Relaxed structures from a DFT study of the gas-phase abstraction Pt(MeCp)(CH3)3 + H → Pt(MeCp)(CH2)(CH3)2 + H2

They can include metastable forms and fragments. Learned potentials proposed many of the starting structures.

The reactants' complex (9 C, 17 H and 1 Pt atoms, doublet), relaxed in ωB97X-D3(BJ):
27
pbc="F F F"
Pt 0.183 -0.346 -0.423
C 0.279 -0.711 -2.438
H 0.441 -1.786 -2.61
H -0.673 -0.413 -2.904
H 1.093 -0.154 -2.923
C 2.16 -0.89 -0.401
H 2.236 -1.988 -0.436
H 2.631 -0.529 0.527
H 2.713 -0.477 -1.256
C 0.841 1.538 -0.871
H 1.108 2.053 0.066
H 0.033 2.096 -1.371
H 1.722 1.535 -1.529
C -1.506 1.761 1.625
H -2.354 1.861 2.322
H -1.693 2.42 0.765
H -0.6 2.116 2.139
C -1.353 0.334 1.189
C -0.486 -0.636 1.771
H 0.175 -0.467 2.621
C -0.681 -1.884 1.08
H -0.174 -2.823 1.299
C -1.651 -1.676 0.071
H -2.012 -2.424 -0.634
C -2.059 -0.299 0.116
H -2.816 0.171 -0.512
H 2.441 1.619 2.714
